Relaxed structures from a DFT study of Ti substituting for Si at the coincidence interface of Si-terminated CoSi2(111) with β-Si3N4(0001)

They can include metastable forms and reference structures, such as a clean host or a free molecule. Learned potentials proposed many of the starting structures, and made any amorphous part.

A periodic cell (Co32Si63Ti), relaxed in r2SCAN:
96
Lattice="10.6311 0 0 0 10.6311 0 0 0 10.6311" pbc="T T T"
Co 5.351 0.037 0.029
Co 7.943 2.632 0.028
Co 2.719 2.65 0.009
Co 0.004 5.307 0.002
Co 5.33 5.265 0.009
Co 2.672 7.977 0.004
Ti 5.422 2.558 0.102
Si 1.334 1.328 1.33
Si 9.36 1.358 1.305
Si 1.334 3.988 1.324
Si 9.326 3.99 1.333
Si 3.992 6.648 1.325
Si 6.653 6.647 1.33
Si 1.311 6.666 1.339
Si 9.317 6.658 1.326
Si 1.322 9.296 1.329
Si 3.99 9.285 1.335
Si 6.624 9.251 1.306
Si 9.266 9.343 1.302
Si 3.905 4.076 1.41
Si 3.897 1.209 1.458
Si 6.772 4.085 1.455
Co 7.837 0.143 2.516
Co 5.347 2.636 2.625
Co 10.583 8.027 2.65
Co 0.026 2.67 2.663
Co 2.639 5.34 2.683
Co 8.024 5.353 2.703
Co 5.31 7.953 2.663
Co 2.628 10.588 2.705
Si 9.262 1.357 3.939
Si 6.624 9.345 3.942
Si 9.214 9.4 3.895
Si 1.325 1.337 3.999
Si 3.992 1.325 4.005
Si 6.623 1.358 4.04
Si 1.333 3.995 4.007
Si 4.005 3.976 3.987
Si 6.656 3.99 4.005
Si 9.331 3.994 4.013
Si 3.982 6.647 4.007
Si 1.302 6.678 3.973
Si 6.645 6.657 3.998
Si 9.324 6.672 4.002
Si 1.304 9.288 4
Si 3.986 9.28 4.013
Co 10.581 0.013 5.262
Co 2.672 2.657 5.315
Co 7.984 2.67 5.336
Co 0.013 5.334 5.324
Co 5.322 5.309 5.315
Co 2.644 7.969 5.324
Co 7.971 8.028 5.262
Co 5.311 10.628 5.336
Si 1.312 1.318 6.621
Si 3.993 1.338 6.646
Si 6.653 1.328 6.641
Si 9.316 1.337 6.638
Si 1.332 3.985 6.645
Si 4.002 3.978 6.644
Si 6.643 3.989 6.647
Si 9.33 3.993 6.642
Si 1.335 6.644 6.646
Si 3.997 6.651 6.643
Si 6.663 6.666 6.621
Si 9.292 6.678 6.616
Si 1.303 9.322 6.616
Si 3.986 9.283 6.641
Si 6.646 9.296 6.635
Si 9.322 9.288 6.613
Co 8.024 10.588 7.939
Co 0.004 2.657 7.985
Co 5.329 2.651 8.027
Co 2.654 5.328 7.965
Co 8.004 5.339 7.951
Co 0.012 7.97 7.955
Co 5.324 7.977 7.983
Co 2.641 10.607 7.952
Si 3.907 1.25 9.213
Si 6.774 1.208 9.205
Si 3.929 4.055 9.241
Si 6.731 4.074 9.214
Si 1.334 1.338 9.307
Si 9.326 1.324 9.301
Si 1.336 3.978 9.311
Si 9.303 3.974 9.319
Si 4.002 6.645 9.311
Si 6.644 6.647 9.305
Si 9.33 6.646 9.291
Si 1.33 6.652 9.309
Si 1.332 9.282 9.293
Si 4.008 9.308 9.32
Si 6.657 9.284 9.3
Si 9.332 9.281 9.3
Co 7.984 7.954 10.62
Co 0.026 10.628 10.622

A periodic cell (Co20N32Si63Ti), relaxed in r2SCAN with the first 26 atoms held:
116
Lattice="7.5171 0 0 -3.7586 6.51 0 3.7586 -2.17 27.2728" pbc="T T T"
Si 3.755 2.171 0.519
Si 0.167 2.176 0.615
Si -1.964 5.275 0.615
Si 1.785 5.571 0.615
Si 9.728 -1.459 23.218
Si 5.142 -1.187 23.218
Si 7.67 2.648 23.218
N -0.004 4.341 23.22
N 2.367 0.247 23.263
N 6.115 1.931 23.263
N 2.783 4.335 23.263
N 8.937 -1.884 24.659
N 5.17 -0.29 24.659
N 8.434 2.176 24.659
Si 2.268 1.125 24.775
Si 5.404 1.406 24.775
N 3.755 2.171 24.774
Si 3.593 3.982 24.775
Si 9.295 -1.256 26.278
Si 5.535 -0.913 26.278
Si 7.711 2.172 26.278
Si 3.755 2.171 26.638
Co 7.246 -2.151 27.038
Co 9.51 0.845 27.038
Co 5.784 1.308 27.038
Co -0.004 4.341 27.212
Si 3.699 0.022 2.102
Si 5.638 3.207 2.101
Si 1.91 3.295 2.102
Si 7.506 0.007 2.194
Co 0.04 2.186 2.865
Co 3.751 2.176 2.864
Co -1.907 5.386 2.861
Co 1.84 5.469 2.866
Si 1.889 1.07 3.642
Si 5.645 1.119 3.648
Si 3.723 4.347 3.641
Si -0.009 4.35 3.635
Si -0.009 2.184 5.169
Si 3.746 2.18 5.167
Si -1.898 5.433 5.162
Si 1.863 5.444 5.168
Co 1.869 1.088 5.927
Co 5.623 1.098 5.934
Co -0.022 4.364 5.927
Co 3.747 4.354 5.927
Si 3.741 0.017 6.707
Si 7.502 0.015 6.701
Si 1.859 3.268 6.66
Si 5.626 3.265 6.693
Si 1.835 1.115 8.213
Si 5.621 1.075 8.221
Si -0.036 4.372 8.22
Si 3.757 4.356 8.212
Co 1.845 3.315 8.934
Co 3.707 0.031 9.037
Co 7.502 0.01 9.013
Co 5.651 3.241 8.998
Si 3.728 2.225 9.627
Si 0.018 2.163 9.777
Si -1.934 5.399 9.777
Si 1.865 5.47 9.764
Si 1.908 3.304 11.156
Si 3.564 -0.115 11.285
Si 5.669 3.129 11.28
Si 7.528 -0.04 11.365
Co 3.746 2.048 11.877
Co 5.539 -0.916 12.114
Co 0.231 2.118 12.122
Co 5.538 5.219 12.106
Si 0.008 4.287 12.541
Si 1.983 0.893 12.9
Si 5.706 1.231 12.885
Ti 3.567 4.171 12.902
Si 0.133 2.493 14.403
N -0.027 4.311 14.394
Si 5.84 5.087 14.423
Si 1.48 5.337 14.431
N 2.342 0.271 14.529
N 6.06 1.85 14.514
N 2.774 4.261 14.632
N 5.133 -0.269 15.929
N 0.944 2.138 15.917
Si 2.356 1.166 15.972
Si 5.285 1.434 15.973
N 3.745 2.145 16.003
Si 3.589 3.837 16.029
N 5.141 4.565 15.952
Si 5.131 -1.174 17.402
N 2.346 0.212 17.42
N 6.131 1.908 17.41
Si 0.176 2.619 17.388
N -0.006 4.321 17.381
Si 5.946 5.013 17.407
N 2.769 4.343 17.459
N 5.143 -0.228 18.859
Si 2.378 1.136 18.878
Si 5.325 1.482 18.878
N 0.982 2.141 18.852
N 3.752 2.16 18.899
Si 3.556 3.862 18.905
N 5.129 4.56 18.87
Si 9.701 -1.498 20.322
Si 5.128 -1.15 20.32
N 2.356 0.213 20.341
N 6.143 1.929 20.336
Si 7.713 2.63 20.312
N -0.002 4.333 20.313
N 2.762 4.352 20.354
N 5.155 -0.228 21.779
Si 2.375 1.156 21.797
Si 5.322 1.48 21.798
N 0.976 2.151 21.778
N 3.755 2.168 21.815
Si 3.569 3.867 21.806
N 5.131 4.578 21.783

A periodic cell (Co20N32Si63Ti), relaxed in r2SCAN with the first 26 atoms held:
116
Lattice="7.5171 0 0 -3.7586 6.51 0 3.7586 -2.17 27.2728" pbc="T T T"
Si 3.755 2.171 0.519
Si 0.167 2.176 0.615
Si -1.964 5.275 0.615
Si 1.785 5.571 0.615
Si 9.728 -1.459 23.218
Si 5.142 -1.187 23.218
Si 7.67 2.648 23.218
N -0.004 4.341 23.22
N 2.367 0.247 23.263
N 6.115 1.931 23.263
N 2.783 4.335 23.263
N 8.937 -1.884 24.659
N 5.17 -0.29 24.659
N 8.434 2.176 24.659
Si 2.268 1.125 24.775
Si 5.404 1.406 24.775
N 3.755 2.171 24.774
Si 3.593 3.982 24.775
Si 9.295 -1.256 26.278
Si 5.535 -0.913 26.278
Si 7.711 2.172 26.278
Si 3.755 2.171 26.638
Co 7.246 -2.151 27.038
Co 9.51 0.845 27.038
Co 5.784 1.308 27.038
Co -0.004 4.341 27.212
Si 3.702 0.014 2.103
Si 5.644 3.204 2.103
Si 1.913 3.29 2.104
Si 7.511 -0.001 2.194
Co 0.044 2.183 2.868
Co 3.756 2.17 2.86
Co -1.899 5.378 2.869
Co 1.841 5.461 2.87
Si 1.892 1.062 3.642
Si 5.65 1.111 3.642
Si 3.727 4.34 3.642
Si -0.004 4.342 3.653
Si -0.004 2.172 5.175
Si 3.75 2.168 5.16
Si -1.885 5.418 5.175
Si 1.866 5.424 5.176
Co 1.876 1.088 5.924
Co 5.624 1.085 5.924
Co 3.752 4.332 5.925
Co -0.008 4.338 5.959
Si 3.744 0.004 6.706
Si 7.509 -0.001 6.68
Si 5.627 3.245 6.706
Si 1.879 3.255 6.707
Si 1.85 1.11 8.218
Si 5.61 1.051 8.219
Si 3.781 4.338 8.22
Si -0.011 4.334 8.25
Co 3.687 -0.012 9.014
Co 7.506 -0.002 8.977
Co 5.664 3.201 9.015
Co 1.895 3.308 9.014
Si 3.749 2.167 9.703
Si 0.063 2.162 9.778
Si -1.931 5.363 9.778
Si 1.841 5.487 9.777
Si 3.552 -0.03 11.284
Si 5.749 3.092 11.286
Si 1.948 3.436 11.284
Ti 7.509 -0.003 11.355
Co 3.747 2.165 11.969
Co 5.48 -0.845 12.167
Co 0.278 2.174 12.167
Co 5.493 5.17 12.167
Si -0.008 4.337 12.578
Si 1.978 0.9 12.928
Si 5.729 1.264 12.927
Si 3.54 4.332 12.927
Si 5.232 -1.135 14.432
Si 0.152 2.536 14.432
Si 5.871 5.099 14.432
N 2.36 0.284 14.543
N 6.078 1.903 14.542
N -0.007 4.337 14.457
N 2.817 4.314 14.542
N 5.152 -0.243 15.935
N 0.964 2.16 15.935
N 5.14 4.585 15.935
Si 2.369 1.182 15.98
Si 5.297 1.463 15.98
N 3.752 2.168 15.985
Si 3.59 3.858 15.98
Si 5.132 -1.157 17.399
N 2.354 0.223 17.422
N 6.136 1.93 17.421
Si 0.183 2.636 17.399
N -0.006 4.338 17.385
N 2.768 4.352 17.422
Si 5.943 5.025 17.399
N 5.15 -0.219 18.859
Si 2.381 1.144 18.881
Si 5.327 1.493 18.881
N 0.987 2.153 18.859
N 3.753 2.169 18.89
Si 3.552 3.87 18.881
N 5.123 4.573 18.86
Si 9.697 -1.493 20.317
Si 5.127 -1.146 20.317
N 2.357 0.218 20.34
N 6.142 1.936 20.34
Si 7.713 2.638 20.317
N -0.005 4.34 20.311
N 2.762 4.355 20.34
N 5.156 -0.226 21.779
Si 2.375 1.158 21.799
Si 5.321 1.483 21.799
N 0.977 2.154 21.779
N 3.754 2.17 21.812
Si 3.567 3.871 21.799
N 5.129 4.583 21.779

A periodic cell (Co20N32Si63Ti), relaxed in r2SCAN with the first 26 atoms held:
116
Lattice="7.5171 0 0 -3.7586 6.51 0 3.7586 -2.17 27.2728" pbc="T T T"
Si 3.755 2.171 0.519
Si 0.167 2.176 0.615
Si -1.964 5.275 0.615
Si 1.785 5.571 0.615
Si 9.728 -1.459 23.218
Si 5.142 -1.187 23.218
Si 7.67 2.648 23.218
N -0.004 4.341 23.22
N 2.367 0.247 23.263
N 6.115 1.931 23.263
N 2.783 4.335 23.263
N 8.937 -1.884 24.659
N 5.17 -0.29 24.659
N 8.434 2.176 24.659
Si 2.268 1.125 24.775
Si 5.404 1.406 24.775
N 3.755 2.171 24.774
Si 3.593 3.982 24.775
Si 9.295 -1.256 26.278
Si 5.535 -0.913 26.278
Si 7.711 2.172 26.278
Si 3.755 2.171 26.638
Co 7.246 -2.151 27.038
Co 9.51 0.845 27.038
Co 5.784 1.308 27.038
Co -0.004 4.341 27.212
Si 3.692 0.023 2.098
Si 5.635 3.206 2.099
Si 1.908 3.295 2.101
Si 7.501 0.008 2.194
Co 0.035 2.186 2.865
Co 3.746 2.176 2.867
Co -1.914 5.388 2.862
Co 1.834 5.472 2.864
Si 1.882 1.072 3.648
Si 5.637 1.12 3.644
Si 3.715 4.347 3.638
Si -0.018 4.351 3.624
Si -0.021 2.179 5.17
Si 3.73 2.18 5.171
Si -1.911 5.437 5.165
Si 1.849 5.443 5.162
Co 1.852 1.096 5.94
Co 5.613 1.093 5.931
Co -0.03 4.355 5.909
Co 3.729 4.357 5.918
Si 3.727 0.011 6.687
Si 7.488 0.012 6.707
Si 1.849 3.28 6.676
Si 5.61 3.268 6.675
Si 1.82 1.144 8.227
Si 5.587 1.086 8.23
Si -0.065 4.355 8.21
Si 3.746 4.369 8.211
Co 3.666 0 8.986
Co 7.49 0.023 9.021
Co 5.611 3.239 8.978
Co 1.838 3.348 8.964
Si 3.687 2.183 9.676
Si 0.014 2.188 9.783
Si -1.95 5.404 9.784
Si 1.832 5.519 9.772
Si 1.916 3.472 11.207
Si 3.568 0.006 11.266
Ti 5.541 3.152 11.331
Si 7.502 0.006 11.383
Co 3.554 2.164 11.965
Co 5.515 -0.845 12.126
Co 0.32 2.15 12.162
Co 5.495 5.256 12.175
Si 0.007 4.354 12.553
Si 3.552 4.321 12.89
Si 1.982 0.894 13.002
Si 5.692 1.234 12.967
Si 5.258 -1.123 14.418
Si 0.189 2.516 14.428
N 0.025 4.33 14.423
Si 5.895 5.08 14.439
N 2.863 4.358 14.527
N 2.363 0.256 14.587
N 6.135 1.848 14.567
N 5.148 -0.254 15.937
N 0.996 2.175 15.946
N 5.173 4.553 15.937
Si 2.388 1.181 16.005
Si 5.319 1.449 15.994
N 3.774 2.163 15.972
Si 3.609 3.856 15.969
Si 5.145 -1.165 17.398
N 2.362 0.216 17.436
N 6.155 1.918 17.431
Si 0.199 2.632 17.405
N 0.008 4.332 17.392
N 2.787 4.351 17.413
Si 5.958 5.016 17.404
N 5.16 -0.225 18.859
Si 2.389 1.139 18.892
Si 5.338 1.485 18.886
N 0.999 2.151 18.867
N 3.764 2.163 18.887
Si 3.562 3.865 18.879
N 5.133 4.566 18.862
Si 9.702 -1.497 20.321
Si 5.134 -1.15 20.317
N 2.363 0.214 20.347
N 6.149 1.932 20.343
Si 7.719 2.636 20.32
N 0.001 4.337 20.314
N 2.768 4.351 20.337
N 5.16 -0.229 21.778
Si 2.378 1.157 21.802
Si 5.323 1.48 21.8
N 0.981 2.154 21.782
N 3.757 2.169 21.812
Si 3.569 3.869 21.8
N 5.131 4.58 21.78

A periodic cell (Co20N32Si63Ti), relaxed in r2SCAN with the first 26 atoms held:
116
Lattice="7.5171 0 0 -3.7586 6.51 0 3.7586 -2.17 27.2728" pbc="T T T"
Si 3.755 2.171 0.519
Si 0.167 2.176 0.615
Si -1.964 5.275 0.615
Si 1.785 5.571 0.615
Si 9.728 -1.459 23.218
Si 5.142 -1.187 23.218
Si 7.67 2.648 23.218
N -0.004 4.341 23.22
N 2.367 0.247 23.263
N 6.115 1.931 23.263
N 2.783 4.335 23.263
N 8.937 -1.884 24.659
N 5.17 -0.29 24.659
N 8.434 2.176 24.659
Si 2.268 1.125 24.775
Si 5.404 1.406 24.775
N 3.755 2.171 24.774
Si 3.593 3.982 24.775
Si 9.295 -1.256 26.278
Si 5.535 -0.913 26.278
Si 7.711 2.172 26.278
Si 3.755 2.171 26.638
Co 7.246 -2.151 27.038
Co 9.51 0.845 27.038
Co 5.784 1.308 27.038
Co -0.004 4.341 27.212
Si 3.703 0.017 2.099
Si 5.643 3.203 2.099
Si 1.917 3.288 2.099
Si 7.513 0 2.193
Co 0.045 2.179 2.861
Co 3.757 2.17 2.859
Co -1.901 5.38 2.862
Co 1.846 5.463 2.862
Si 1.895 1.064 3.638
Si 5.649 1.112 3.638
Si -0.002 4.342 3.623
Si 3.729 4.338 3.639
Si 0.001 2.167 5.163
Si 3.754 2.168 5.16
Si -1.887 5.419 5.163
Si 1.874 5.428 5.163
Co 1.874 1.081 5.921
Co 5.635 1.082 5.921
Co -0.005 4.337 5.909
Co 3.753 4.339 5.923
Si 3.751 -0.003 6.675
Si 7.512 -0.002 6.694
Si 5.634 3.25 6.674
Si 1.874 3.255 6.675
Si 1.851 1.102 8.21
Si 5.616 1.052 8.209
Si -0.009 4.332 8.203
Si 3.779 4.34 8.211
Co 3.706 -0.022 8.967
Co 7.508 -0.003 9
Co 5.664 3.22 8.965
Co 1.882 3.296 8.966
Si 3.752 2.166 9.673
Si 0.037 2.159 9.782
Si -1.917 5.387 9.783
Si 1.859 5.462 9.783
Si 3.63 0.051 11.222
Si 5.633 3.121 11.221
Si 1.979 3.32 11.222
Si 7.504 -0.007 11.313
Co 3.75 2.163 11.927
Co 5.555 -0.86 12.126
Co 0.227 2.109 12.126
Co 5.463 5.244 12.127
Ti -0.011 4.333 12.561
Si 2.048 0.944 12.918
Si 5.658 1.301 12.917
Si 3.545 4.249 12.915
Si 5.251 -1.133 14.449
Si 0.144 2.514 14.449
Si 5.857 5.117 14.45
N 6.083 1.862 14.55
N -0.008 4.335 14.502
N 2.847 4.339 14.549
N 2.324 0.298 14.551
N 5.138 -0.249 15.95
Si 2.364 1.188 15.99
Si 5.293 1.454 15.99
N 0.966 2.173 15.95
N 3.752 2.168 15.989
Si 3.597 3.859 15.99
N 5.149 4.577 15.95
Si 5.13 -1.162 17.412
N 2.352 0.224 17.428
N 6.135 1.926 17.427
Si 0.18 2.639 17.412
N -0.007 4.338 17.419
N 2.769 4.352 17.428
Si 5.946 5.025 17.412
N 5.151 -0.218 18.868
Si 2.38 1.143 18.887
Si 5.327 1.492 18.887
N 0.987 2.151 18.867
N 3.753 2.169 18.895
Si 3.551 3.87 18.887
N 5.121 4.573 18.868
Si 9.697 -1.494 20.323
Si 5.126 -1.146 20.323
N 2.359 0.216 20.345
N 6.142 1.938 20.344
Si 7.713 2.638 20.323
N -0.005 4.339 20.321
N 2.76 4.354 20.345
N 5.157 -0.225 21.782
Si 2.376 1.158 21.801
Si 5.32 1.483 21.801
N 0.978 2.153 21.782
N 3.754 2.17 21.815
Si 3.567 3.87 21.801
N 5.128 4.582 21.782

A slab (Co20N32Si63Ti), relaxed in r2SCAN with the first 26 atoms held:
116
Lattice="7.5171 0 0 -3.7586 6.51 0 0 0 38.84" pbc="T T F"
Si 0.153 2.648 15.513
N -0.004 4.341 15.516
Si -1.548 5.051 15.513
Si 1.383 5.323 15.513
N 2.367 0.247 15.559
N 6.115 1.93 15.559
N 2.783 4.335 15.559
N 0.917 2.176 16.954
N -2.339 4.626 16.954
N 1.41 6.22 16.954
Si 2.268 1.125 17.071
Si 5.404 1.406 17.071
N 3.755 2.171 17.07
Si 3.593 3.981 17.071
Si 0.194 2.171 18.574
Si -1.982 5.254 18.574
Si 1.775 5.597 18.574
Si 3.755 2.171 18.934
Co 1.993 0.845 19.334
Co 5.784 1.308 19.334
Co 3.487 4.359 19.334
Co -0.004 4.341 19.508
Si 7.513 0.001 20.088
Si 3.926 0.006 20.184
Si 1.795 3.105 20.184
Si 5.544 3.401 20.184
N -0.004 4.341 6.497
N 2.316 0.265 6.725
N 6.125 1.878 6.725
N 2.824 4.37 6.725
Si -0.029 2.67 6.978
Si -1.438 5.198 6.978
Si 1.456 5.154 6.978
Si 2.369 1.163 8.145
Si 5.32 1.474 8.145
Si 3.575 3.875 8.145
N 3.755 2.171 8.187
N 1.012 2.252 8.244
N -2.32 4.505 8.244
N 1.297 6.265 8.244
N 2.315 0.241 9.673
N 6.146 1.888 9.673
Si 0.178 2.627 9.724
N -0.004 4.341 9.679
N 2.804 4.383 9.673
Si -1.579 5.04 9.724
Si 1.389 5.355 9.724
Si 2.382 1.146 11.144
Si 5.329 1.494 11.143
N 3.755 2.171 11.148
Si 3.554 3.872 11.144
N 0.991 2.161 11.165
N -2.389 4.569 11.165
N 1.386 6.292 11.165
N 2.36 0.224 12.619
N 6.138 1.936 12.619
Si 0.192 2.638 12.618
N -0.004 4.341 12.608
N 2.766 4.352 12.619
Si -1.576 5.023 12.618
Si 1.374 5.361 12.618
Si 2.376 1.156 14.087
Si 5.322 1.484 14.087
N 0.976 2.151 14.074
N 3.755 2.171 14.099
Si 3.566 3.872 14.087
N -2.389 4.587 14.074
N 1.403 6.284 14.074
Si 1.885 1.034 21.672
Si 5.674 1.135 21.674
Si 3.698 4.364 21.674
Si -0.009 4.349 21.768
Co 3.804 0.017 22.445
Co 7.511 0.008 22.442
Co 1.853 3.208 22.439
Co 5.598 3.307 22.452
Si -0.038 2.173 23.233
Si 3.751 2.176 23.226
Si 1.89 5.402 23.21
Si -1.872 5.463 23.233
Si -0.004 0.013 24.753
Si 3.756 0.013 24.755
Si 1.865 3.251 24.751
Si 5.622 3.274 24.765
Co -0.016 2.179 25.525
Co 3.747 2.18 25.526
Co -1.885 5.446 25.526
Co 1.877 5.429 25.489
Si 1.867 1.101 26.312
Si 5.628 1.091 26.308
Si -0.007 4.353 26.311
Si 3.753 4.354 26.308
Si 0 2.178 27.829
Si 3.73 2.178 27.834
Si 1.869 5.446 27.766
Si -1.891 5.463 27.828
Co 1.866 1.102 28.618
Co 5.622 1.06 28.619
Co 0.028 4.378 28.618
Co 3.709 4.375 28.616
Si -0.006 0.018 29.425
Si 3.736 0.018 29.428
Ti -1.891 3.277 29.445
Si 1.867 3.258 29.43
Si 1.865 1.104 30.92
Si 5.623 1.079 30.961
Si 0.011 4.371 30.965
Si 3.72 4.371 30.964
Co -0.009 0.022 31.722
Co 3.738 0.023 31.724
Co 1.865 3.267 31.728
Co 5.624 3.275 31.784
Si -0.021 2.193 32.379
Si 3.752 2.193 32.378
Si -1.894 5.44 32.376
Si 1.865 5.448 32.389

A slab (Co20N32Si63Ti), relaxed in r2SCAN with the first 26 atoms held:
116
Lattice="7.5171 0 0 -3.7586 6.51 0 0 0 38.84" pbc="T T F"
Si 0.153 2.648 15.513
N -0.004 4.341 15.516
Si -1.548 5.051 15.513
Si 1.383 5.323 15.513
N 2.367 0.247 15.559
N 6.115 1.93 15.559
N 2.783 4.335 15.559
N 0.917 2.176 16.954
N -2.339 4.626 16.954
N 1.41 6.22 16.954
Si 2.268 1.125 17.071
Si 5.404 1.406 17.071
N 3.755 2.171 17.07
Si 3.593 3.981 17.071
Si 0.194 2.171 18.574
Si -1.982 5.254 18.574
Si 1.775 5.597 18.574
Si 3.755 2.171 18.934
Co 1.993 0.845 19.334
Co 5.784 1.308 19.334
Co 3.487 4.359 19.334
Co -0.004 4.341 19.508
Si 7.513 0.001 20.088
Si 3.926 0.006 20.184
Si 1.795 3.105 20.184
Si 5.544 3.401 20.184
Ti 3.619 6.255 6.101
N -0.066 4.385 6.505
Si -1.763 5.038 6.642
Si 1.3 5.523 6.671
N 1.794 0.229 6.843
N 6.484 1.599 6.84
N 2.851 4.741 6.92
Si 0.034 2.829 7.115
N 3.753 2.166 7.991
Si 2.328 1.17 8.162
Si 5.336 1.449 8.16
Si 3.59 3.876 8.209
N -2.281 4.394 8.241
N 1.122 2.418 8.327
N 1.156 6.305 8.265
N 2.282 0.248 9.658
N 6.17 1.886 9.667
N -0.013 4.355 9.735
N 2.8 4.402 9.682
Si -1.583 5.03 9.678
Si 1.364 5.372 9.686
Si 0.194 2.667 9.775
Si 2.382 1.143 11.14
Si 5.333 1.489 11.139
N 3.757 2.176 11.098
Si 3.559 3.888 11.147
N 0.996 2.16 11.195
N -2.387 4.582 11.153
N 1.391 6.293 11.159
N 2.372 0.226 12.615
N 6.133 1.942 12.618
Si 0.189 2.641 12.635
N -0.003 4.341 12.623
N 2.767 4.35 12.621
Si -1.574 5.024 12.607
Si 1.374 5.364 12.61
Si 2.379 1.155 14.085
Si 5.322 1.483 14.086
N 0.975 2.145 14.082
N 3.755 2.173 14.093
Si 3.568 3.875 14.086
N -2.389 4.593 14.071
N 1.406 6.283 14.073
Si 1.887 1.033 21.674
Si 5.675 1.131 21.672
Si 3.699 4.363 21.671
Si -0.005 4.347 21.768
Co 3.808 0.014 22.447
Co 7.512 0.003 22.444
Co 1.856 3.21 22.442
Co 5.599 3.304 22.446
Si -0.037 2.171 23.226
Si 3.755 2.174 23.223
Si 1.892 5.402 23.227
Si -1.869 5.459 23.228
Si -0.006 0.011 24.755
Si 3.763 0.012 24.758
Si -1.89 3.273 24.755
Si 1.867 3.255 24.753
Co -0.015 2.18 25.512
Co 3.752 2.185 25.522
Co -1.884 5.442 25.521
Co 1.881 5.426 25.519
Si 1.867 1.101 26.283
Si 5.634 1.092 26.282
Si -0.005 4.348 26.287
Si 3.757 4.354 26.306
Si -0.01 2.187 27.81
Si 3.75 2.197 27.823
Si -1.892 5.441 27.821
Si 1.88 5.438 27.818
Co 1.882 1.098 28.584
Co 5.616 1.094 28.584
Co -0.007 4.37 28.588
Co 3.754 4.358 28.63
Si -0.008 0.026 29.357
Si 3.749 0.017 29.409
Si -1.879 3.265 29.357
Si 1.866 3.268 29.357
Si 1.869 1.11 30.868
Si 5.632 1.109 30.868
Si -0.008 4.36 30.874
Si 3.751 4.364 30.926
Co -0.008 0.049 31.633
Co -1.866 3.264 31.631
Co 1.851 3.265 31.632
Co 3.749 0.025 31.715
Si 3.752 2.208 32.258
Si -1.9 5.439 32.261
Si 1.884 5.44 32.263

A slab (Co20N32Si63Ti), relaxed in r2SCAN with the first 26 atoms held:
116
Lattice="7.5171 0 0 -3.7586 6.51 0 0 0 38.84" pbc="T T F"
Si 0.153 2.648 15.513
N -0.004 4.341 15.516
Si -1.548 5.051 15.513
Si 1.383 5.323 15.513
N 2.367 0.247 15.559
N 6.115 1.93 15.559
N 2.783 4.335 15.559
N 0.917 2.176 16.954
N -2.339 4.626 16.954
N 1.41 6.22 16.954
Si 2.268 1.125 17.071
Si 5.404 1.406 17.071
N 3.755 2.171 17.07
Si 3.593 3.981 17.071
Si 0.194 2.171 18.574
Si -1.982 5.254 18.574
Si 1.775 5.597 18.574
Si 3.755 2.171 18.934
Co 1.993 0.845 19.334
Co 5.784 1.308 19.334
Co 3.487 4.359 19.334
Co -0.004 4.341 19.508
Si 7.513 0.001 20.088
Si 3.926 0.006 20.184
Si 1.795 3.105 20.184
Si 5.544 3.401 20.184
N -0.004 4.341 6.497
N 2.316 0.265 6.725
N 6.125 1.878 6.725
N 2.823 4.37 6.725
Si -0.03 2.671 6.978
Si -1.438 5.199 6.978
Si 1.455 5.154 6.978
Si 2.369 1.164 8.145
Si 5.32 1.475 8.145
Si 3.575 3.875 8.145
N 3.755 2.171 8.186
N 1.012 2.253 8.245
N -2.321 4.506 8.245
N 1.297 6.265 8.245
N 2.314 0.242 9.673
N 6.145 1.889 9.673
Si 0.178 2.628 9.724
N -0.004 4.341 9.679
N 2.804 4.383 9.673
Si -1.579 5.041 9.724
Si 1.389 5.355 9.724
Si 2.382 1.146 11.144
Si 5.328 1.494 11.144
N 3.755 2.171 11.149
Si 3.554 3.872 11.144
N 0.991 2.162 11.165
N -2.389 4.569 11.165
N 1.386 6.292 11.165
N 2.36 0.224 12.619
N 6.138 1.936 12.619
Si 0.191 2.638 12.618
N -0.004 4.341 12.609
N 2.766 4.353 12.619
Si -1.577 5.024 12.618
Si 1.374 5.362 12.618
Si 2.376 1.156 14.087
Si 5.322 1.484 14.087
N 0.976 2.151 14.075
N 3.755 2.171 14.099
Si 3.565 3.872 14.087
N -2.39 4.587 14.075
N 1.403 6.284 14.074
Si 1.886 1.031 21.673
Si 5.676 1.132 21.671
Si 3.698 4.362 21.671
Si -0.006 4.347 21.767
Co 3.809 0.013 22.446
Co 7.51 0.004 22.446
Co 1.854 3.208 22.443
Co 5.6 3.304 22.445
Si -0.037 2.171 23.225
Si 3.754 2.175 23.218
Si 1.892 5.402 23.227
Si -1.87 5.46 23.225
Si 3.763 0.012 24.759
Si 7.51 0.012 24.758
Si -1.892 3.276 24.755
Si 1.868 3.259 24.757
Co -0.014 2.181 25.511
Co 3.75 2.182 25.512
Co -1.882 5.448 25.512
Co 1.878 5.43 25.519
Si 1.87 1.103 26.3
Si 5.631 1.097 26.288
Si -0.011 4.352 26.291
Si 3.761 4.353 26.288
Si -0.003 2.19 27.82
Si 3.745 2.19 27.824
Si 1.875 5.448 27.82
Si -1.884 5.455 27.82
Co 1.872 1.109 28.611
Co 5.628 1.104 28.584
Co -0.004 4.364 28.587
Co 3.753 4.362 28.585
Si -0.011 0.02 29.391
Si 3.754 0.019 29.391
Si -1.884 3.274 29.383
Si 1.873 3.281 29.392
Si 5.631 1.108 30.882
Si 0.001 4.372 30.886
Si 3.746 4.372 30.884
Ti 1.872 1.109 31.075
Co 3.794 0.005 31.726
Co 7.467 0.005 31.727
Co -1.885 3.284 31.68
Co 1.874 3.326 31.727
Si -0.072 2.237 32.365
Si 3.819 2.236 32.363
Si -1.885 5.376 32.368
Si 1.872 5.447 32.429
